Relaxed point defects in InRuO4 (P2/c)

Each is one defect in a periodic cell, named by the atoms that it adds and removes. Nearby atoms may have rearranged, and its site needn't be the most stable one. Unless it was free, the lattice is the bulk crystal's, which may come from another functional.

One O vacancy (In16O63Ru16, net moment 0.3 μB), relaxed in r2SCAN:
95
Lattice="-0.3423 -5.7399 10.3886 9.7171 11.4799 -10.5431 0.3423 17.2198 -10.3886" pbc="T T T"
In 7.599 24.844 -16.996
O 6.221 23.552 -15.989
O 8.871 22.367 -15.433
Ru 9.842 23.842 -14.455
In 7.518 21.069 -14.407
O 6.316 19.377 -13.611
O 8.793 17.799 -12.812
O 8.765 23.525 -12.848
O 8.598 20.769 -12.615
In 7.413 19.097 -11.805
In 2.688 19.105 -11.698
O 6.235 15.089 -11.01
O 6.234 20.801 -11.002
O 1.323 17.771 -10.752
O 6.007 17.844 -10.773
O 8.672 16.65 -10.229
O 3.98 16.655 -10.143
O 8.491 13.633 -9.983
O 8.499 19.373 -9.988
Ru 9.516 12.229 -9.304
Ru 5.006 12.395 -9.174
In 7.315 15.357 -9.195
Ru 4.943 18.106 -9.152
Ru 9.665 18.098 -9.246
In 2.619 15.356 -9.124
O 6.147 13.659 -8.398
O 6.105 19.378 -8.392
O 1.46 13.633 -8.344
O 5.947 10.9 -8.198
O 5.943 16.653 -8.19
O 3.9 12.059 -7.575
O 8.579 12.05 -7.561
O 8.602 17.785 -7.629
O 3.862 17.801 -7.54
O 8.424 9.309 -7.402
O 8.47 15.015 -7.437
O 3.73 15.072 -7.323
Ru 4.892 10.613 -6.568
Ru 9.583 10.612 -6.632
In 7.246 13.364 -6.596
Ru 4.893 16.34 -6.561
In 2.551 13.371 -6.531
O 1.399 9.276 -5.778
O 6.052 9.33 -5.823
O 6.073 15.07 -5.824
O 1.393 15.067 -5.741
O 5.867 12.061 -5.593
O 1.203 12.047 -5.523
O 3.825 10.904 -4.956
O 8.536 10.891 -5.003
O 8.34 7.904 -4.801
O 8.349 13.627 -4.793
O 3.704 7.937 -4.664
O 3.654 13.646 -4.725
Ru 4.848 6.619 -3.96
In 7.151 9.615 -4.012
Ru 4.802 12.367 -3.965
Ru 0.141 6.618 -3.885
In 2.471 9.608 -3.934
O 6.007 7.903 -3.223
O 1.311 7.895 -3.145
O 1.284 13.635 -3.141
O 5.812 5.145 -3.005
O 5.791 10.911 -2.981
O 1.129 5.162 -2.891
O 1.112 10.89 -2.945
O 3.783 6.338 -2.349
O 3.733 12.082 -2.35
O 8.267 9.327 -2.206
O 3.559 3.595 -2.101
O 3.568 9.336 -2.12
Ru 4.756 4.869 -1.39
In 7.091 7.645 -1.425
Ru 4.717 10.617 -1.368
Ru 0.045 4.861 -1.285
In 2.4 7.619 -1.332
Ru 0.062 10.578 -1.342
O 1.212 9.306 -0.554
O 1.187 3.574 -0.463
O 5.747 6.338 -0.397
O 1.035 6.318 -0.306
O 8.332 5.085 0.117
O 3.685 5.23 0.196
O 3.499 7.929 0.471
O 3.332 2.146 0.564
In 6.951 3.824 1.214
In 2.403 4 1.228
O 0.919 -0.522 2.269
O 0.928 5.115 2.25
O 3.358 3.561 3.053
Ru -0.121 4.845 3.882
In 2.308 1.879 3.963
O 0.873 0.595 4.871
O 3.493 -0.565 5.449
In 2.129 -1.885 6.46
